Relaxed surfaces of Ag14AlSn (Amm2)

Miller indices refer to the conventional cell with roughly a = 9.5 Å, b = 5.8 Å, c = 10.1 Å. A slab's termination, or an adsorbate's site, needn't be the most stable one. Unless it was free, the lattice is the bulk crystal's, which may come from another functional.

A (100) slab (Ag14AlSn), relaxed in r2SCAN with the first 8 atoms held:
16
Lattice="5.8188 0 0 -2.8282 5.0853 0 0 0 21.5446" pbc="T T F"
Sn 2.899 1.717 5.697
Ag -0.011 1.715 5.944
Ag 1.486 4.261 5.944
Al -1.418 4.256 6.154
Ag 1.44 0.832 8.338
Ag 0.03 3.404 8.307
Ag 2.964 3.422 8.338
Ag 4.372 0.851 8.381
Ag 1.502 2.539 10.648
Ag -1.399 2.536 10.688
Ag -2.82 5.081 10.688
Ag 0.094 5.075 10.688
Ag 1.458 0.866 13.006
Ag 4.358 0.859 13.024
Ag 0.041 3.398 13.018
Ag 2.942 3.39 13.006

A (100) slab (Ag14AlSn), relaxed in r2SCAN with the first 8 atoms held:
16
Lattice="5.8188 0 0 -2.8282 5.0853 0 0 0 21.5446" pbc="T T F"
Ag 1.461 0.859 6.011
Ag 4.36 0.858 6.011
Ag 0.043 3.397 5.999
Ag 2.95 3.391 6.011
Ag -1.395 2.545 8.344
Ag 1.506 2.536 8.344
Ag -2.816 5.078 8.344
Ag 0.088 5.068 8.344
Ag 1.462 0.862 10.685
Ag 4.348 0.865 10.683
Ag 0.036 3.401 10.679
Ag 2.948 3.389 10.685
Al -1.413 4.253 12.843
Ag -0.008 1.72 13.071
Ag 1.483 4.256 13.071
Sn 2.899 1.717 13.357

A (100) slab with H2O added as an adsorbate (Ag42Al3H2OSn3), relaxed in r2SCAN with the first 24 atoms held:
51
Lattice="-8.6471 5.0853 0 -0.1624 -10.1706 0 0 0 21.5446" pbc="T T F"
Sn -5.91 -3.368 5.697
Sn -0.091 -3.368 5.697
Sn -2.919 1.717 5.697
Ag -0.173 -8.455 5.944
Ag -4.495 -5.909 5.944
Ag -3.002 -3.37 5.944
Ag -7.323 -0.824 5.944
Ag -1.505 -0.824 5.944
Ag -5.83 1.715 5.944
Al -1.58 -5.915 6.154
Al -4.408 -0.83 6.154
Al -7.236 4.256 6.154
Ag -0.132 -6.766 8.307
Ag -3.017 -6.748 8.338
Ag -7.369 -4.254 8.338
Ag -1.55 -4.254 8.338
Ag -5.845 -1.663 8.338
Ag -2.96 -1.681 8.307
Ag -0.027 -1.663 8.338
Ag -4.378 0.832 8.338
Ag -5.788 3.404 8.307
Ag -4.438 -4.234 8.381
Ag -7.266 0.851 8.381
Ag -1.447 0.851 8.381
Ag -1.546 -7.63 10.705
Ag -5.88 -5.102 10.685
Ag -2.976 -5.095 10.695
Ag -4.38 -2.554 10.687
Ag -1.478 -2.552 10.654
Ag -7.307 -2.547 10.668
Ag -8.711 -0.027 10.709
Ag -5.806 -0.009 10.693
Ag -2.897 -0.017 10.684
Ag -7.213 2.537 10.688
Ag -4.31 2.531 10.652
Ag -8.634 5.078 10.688
Ag -3.046 -6.786 13.006
Ag -7.343 -4.238 13
Ag -4.45 -4.23 13.035
Ag -1.536 -4.213 13.007
Ag -5.849 -1.698 13.002
Ag -2.944 -1.69 13.026
Ag -0.04 -1.695 13.015
Ag -1.463 0.84 13.018
Ag -7.264 0.866 13.023
Ag -4.353 0.86 13.017
Ag -5.773 3.394 13.027
Ag -0.118 -6.768 13.066
O -0.177 -7.046 15.624
H -0.925 -7.65 15.706
H -8.048 -2.524 15.727

A (100) slab with H2O added as an adsorbate (Ag42Al3H2OSn3), relaxed in r2SCAN with the first 24 atoms held:
51
Lattice="-8.6471 5.0853 0 -0.1624 -10.1706 0 0 0 21.5446" pbc="T T F"
Ag -3.032 -6.78 6.011
Ag -0.119 -6.774 5.999
Ag -7.349 -4.226 6.011
Ag -4.449 -4.227 6.011
Ag -1.53 -4.226 6.011
Ag -5.86 -1.694 6.011
Ag -2.948 -1.689 5.999
Ag -0.041 -1.694 6.011
Ag -7.277 0.858 6.011
Ag -4.358 0.859 6.011
Ag -1.459 0.858 6.011
Ag -5.776 3.397 5.999
Ag -1.558 -7.625 8.344
Ag -5.893 -5.103 8.344
Ag -2.978 -5.093 8.344
Ag -7.303 -2.549 8.344
Ag -4.386 -2.54 8.344
Ag -1.485 -2.549 8.344
Ag -8.722 -0.018 8.344
Ag -5.807 -0.007 8.344
Ag -2.903 -0.018 8.344
Ag -7.214 2.545 8.344
Ag -4.313 2.536 8.344
Ag -8.635 5.078 8.344
Ag -3.023 -6.759 10.705
Ag -0.132 -6.767 10.707
Ag -7.351 -4.228 10.676
Ag -4.466 -4.218 10.668
Ag -1.544 -4.244 10.707
Ag -5.86 -1.692 10.676
Ag -2.959 -1.677 10.674
Ag -0.052 -1.699 10.675
Ag -7.285 0.864 10.665
Ag -4.359 0.871 10.675
Ag -1.468 0.862 10.665
Ag -5.79 3.401 10.673
Al -7.406 -5.907 12.867
Al -4.421 -0.826 12.867
Ag -4.532 -5.913 13.037
Al -1.539 -5.943 13.039
Ag -3.018 -3.334 13.038
Ag -0.168 -8.468 13.057
Ag -7.313 -0.823 13.057
Ag -1.516 -0.822 13.076
Ag -5.836 1.725 13.076
Sn -0.078 -3.333 13.218
Sn -2.944 1.69 13.22
Sn -5.918 -3.364 13.275
O -1.709 -5.832 15.096
H -2.571 -6.183 15.372
H -1.675 -4.899 15.368

A (100) slab with H2O added as an adsorbate (Ag42Al3H2OSn3), relaxed in r2SCAN with the first 24 atoms held:
51
Lattice="-8.6471 5.0853 0 -0.1624 -10.1706 0 0 0 21.5446" pbc="T T F"
Sn -5.91 -3.368 5.697
Sn -0.091 -3.368 5.697
Sn -2.919 1.717 5.697
Ag -0.173 -8.455 5.944
Ag -4.495 -5.909 5.944
Ag -3.002 -3.37 5.944
Ag -7.323 -0.824 5.944
Ag -1.505 -0.824 5.944
Ag -5.83 1.715 5.944
Al -1.58 -5.915 6.154
Al -4.408 -0.83 6.154
Al -7.236 4.256 6.154
Ag -0.132 -6.766 8.307
Ag -3.017 -6.748 8.338
Ag -7.369 -4.254 8.338
Ag -1.55 -4.254 8.338
Ag -5.845 -1.663 8.338
Ag -2.96 -1.681 8.307
Ag -0.027 -1.663 8.338
Ag -4.378 0.832 8.338
Ag -5.788 3.404 8.307
Ag -4.438 -4.234 8.381
Ag -7.266 0.851 8.381
Ag -1.447 0.851 8.381
Ag -1.552 -7.647 10.71
Ag -5.877 -5.105 10.685
Ag -2.972 -5.092 10.691
Ag -7.299 -2.551 10.651
Ag -4.384 -2.551 10.686
Ag -1.479 -2.552 10.651
Ag -8.711 -0.014 10.688
Ag -5.804 -0.012 10.691
Ag -2.881 -0.011 10.708
Ag -7.204 2.533 10.685
Ag -4.305 2.532 10.656
Ag -8.637 5.08 10.702
Ag -3.033 -6.773 13.004
Ag -7.323 -4.222 12.995
Ag -4.438 -4.232 13.036
Ag -1.521 -4.228 13.018
Ag -8.746 -1.683 13.016
Ag -5.852 -1.699 13.018
Ag -2.942 -1.708 13.014
Ag -0.032 -1.717 12.997
Ag -7.267 0.852 13.037
Ag -4.364 0.858 13.003
Ag -5.772 3.395 13.027
Ag -1.609 -9.318 13.074
O -1.134 0.631 15.638
H -0.379 -9.254 15.72
H -1.095 -0.329 15.717

A (100) slab with NH3 added as an adsorbate (Ag42Al3H3NSn3), relaxed in r2SCAN with the first 24 atoms held:
52
Lattice="-8.6471 5.0853 0 -0.1624 -10.1706 0 0 0 21.5446" pbc="T T F"
Ag -3.032 -6.78 6.011
Ag -0.119 -6.774 5.999
Ag -7.349 -4.226 6.011
Ag -4.449 -4.227 6.011
Ag -1.53 -4.226 6.011
Ag -5.86 -1.694 6.011
Ag -2.948 -1.689 5.999
Ag -0.041 -1.694 6.011
Ag -7.277 0.858 6.011
Ag -4.358 0.859 6.011
Ag -1.459 0.858 6.011
Ag -5.776 3.397 5.999
Ag -1.558 -7.625 8.344
Ag -5.893 -5.103 8.344
Ag -2.978 -5.093 8.344
Ag -7.303 -2.549 8.344
Ag -4.386 -2.54 8.344
Ag -1.485 -2.549 8.344
Ag -8.722 -0.018 8.344
Ag -5.807 -0.007 8.344
Ag -2.903 -0.018 8.344
Ag -7.214 2.545 8.344
Ag -4.313 2.536 8.344
Ag -8.635 5.078 8.344
Ag -3.022 -6.758 10.708
Ag -0.141 -6.761 10.716
Ag -7.349 -4.225 10.673
Ag -4.465 -4.218 10.665
Ag -1.544 -4.245 10.708
Ag -5.861 -1.694 10.673
Ag -2.957 -1.681 10.674
Ag -0.049 -1.696 10.671
Ag -7.284 0.865 10.66
Ag -4.36 0.867 10.671
Ag -1.468 0.859 10.66
Ag -5.788 3.401 10.674
Al -7.402 -5.904 12.863
Al -4.418 -0.831 12.863
Ag -0.168 -8.468 13.045
Ag -4.527 -5.912 13.04
Ag -3.013 -3.343 13.041
Ag -7.312 -0.822 13.047
Al -1.567 -5.922 13.094
Ag -1.516 -0.823 13.076
Ag -5.835 1.724 13.076
Sn -0.075 -3.323 13.201
Sn -2.95 1.682 13.201
Sn -5.918 -3.362 13.268
N -1.631 -5.887 15.182
H -2.481 -5.441 15.518
H -1.605 -6.834 15.554
H -0.836 -5.372 15.553

A (100) slab with NH3 added as an adsorbate (Ag42Al3H3NSn3), relaxed in r2SCAN with the first 24 atoms held:
52
Lattice="-8.6471 5.0853 0 -0.1624 -10.1706 0 0 0 21.5446" pbc="T T F"
Sn -5.91 -3.368 5.697
Sn -0.091 -3.368 5.697
Sn -2.919 1.717 5.697
Ag -0.173 -8.455 5.944
Ag -4.495 -5.909 5.944
Ag -3.002 -3.37 5.944
Ag -7.323 -0.824 5.944
Ag -1.505 -0.824 5.944
Ag -5.83 1.715 5.944
Al -1.58 -5.915 6.154
Al -4.408 -0.83 6.154
Al -7.236 4.256 6.154
Ag -0.132 -6.766 8.307
Ag -3.017 -6.748 8.338
Ag -7.369 -4.254 8.338
Ag -1.55 -4.254 8.338
Ag -5.845 -1.663 8.338
Ag -2.96 -1.681 8.307
Ag -0.027 -1.663 8.338
Ag -4.378 0.832 8.338
Ag -5.788 3.404 8.307
Ag -4.438 -4.234 8.381
Ag -7.266 0.851 8.381
Ag -1.447 0.851 8.381
Ag -1.553 -7.654 10.72
Ag -5.878 -5.105 10.684
Ag -2.972 -5.089 10.686
Ag -7.301 -2.551 10.651
Ag -4.388 -2.551 10.684
Ag -1.481 -2.549 10.651
Ag -8.713 -0.01 10.683
Ag -5.806 -0.014 10.686
Ag -2.875 -0.006 10.72
Ag -7.205 2.534 10.685
Ag -4.306 2.533 10.652
Ag -8.645 5.085 10.715
Ag -5.936 -6.774 13.033
Ag -3.043 -6.762 12.994
Ag -7.317 -4.218 12.994
Ag -4.441 -4.23 13.043
Ag -1.523 -4.232 13.022
Ag -8.741 -1.67 13.008
Ag -5.851 -1.696 13.022
Ag -2.95 -1.718 13.007
Ag -0.032 -1.724 12.994
Ag -7.27 0.853 13.043
Ag -4.379 0.862 12.993
Ag -1.44 0.847 13.112
N -1.602 -9.31 15.518
H -0.789 -9.792 15.882
H -1.585 -8.359 15.865
H -2.266 0.406 15.887

A (100) slab with NH3 added as an adsorbate (Ag42Al3H3NSn3), relaxed in r2SCAN with the first 24 atoms held:
52
Lattice="-8.6471 5.0853 0 -0.1624 -10.1706 0 0 0 21.5446" pbc="T T F"
Ag -3.032 -6.78 6.011
Ag -0.119 -6.774 5.999
Ag -7.349 -4.226 6.011
Ag -4.449 -4.227 6.011
Ag -1.53 -4.226 6.011
Ag -5.86 -1.694 6.011
Ag -2.948 -1.689 5.999
Ag -0.041 -1.694 6.011
Ag -7.277 0.858 6.011
Ag -4.358 0.859 6.011
Ag -1.459 0.858 6.011
Ag -5.776 3.397 5.999
Ag -1.558 -7.625 8.344
Ag -5.893 -5.103 8.344
Ag -2.978 -5.093 8.344
Ag -7.303 -2.549 8.344
Ag -4.386 -2.54 8.344
Ag -1.485 -2.549 8.344
Ag -8.722 -0.018 8.344
Ag -5.807 -0.007 8.344
Ag -2.903 -0.018 8.344
Ag -7.214 2.545 8.344
Ag -4.313 2.536 8.344
Ag -8.635 5.078 8.344
Ag -3.033 -6.782 10.675
Ag -0.119 -6.758 10.721
Ag -7.356 -4.228 10.67
Ag -4.462 -4.219 10.676
Ag -1.541 -4.223 10.668
Ag -5.881 -1.679 10.72
Ag -2.963 -1.685 10.68
Ag -0.044 -1.688 10.675
Ag -7.289 0.848 10.715
Ag -4.362 0.861 10.68
Ag -1.474 0.868 10.675
Ag -5.787 3.402 10.68
Al -7.4 -5.913 12.867
Al -1.6 -5.902 12.855
Al -4.391 -0.826 12.861
Ag -0.17 -8.471 13.061
Ag -4.486 -5.922 13.07
Ag -2.996 -3.366 13.072
Ag -1.525 -0.815 13.071
Ag -5.816 1.735 13.063
Sn -5.896 -3.4 13.235
Sn -0.103 -3.326 13.23
Ag -7.334 -0.829 13.215
Sn -3.077 -8.446 13.298
N -7.295 -0.791 15.693
H -6.473 -0.305 16.031
H -7.278 -1.731 16.072
H -8.11 -0.317 16.064
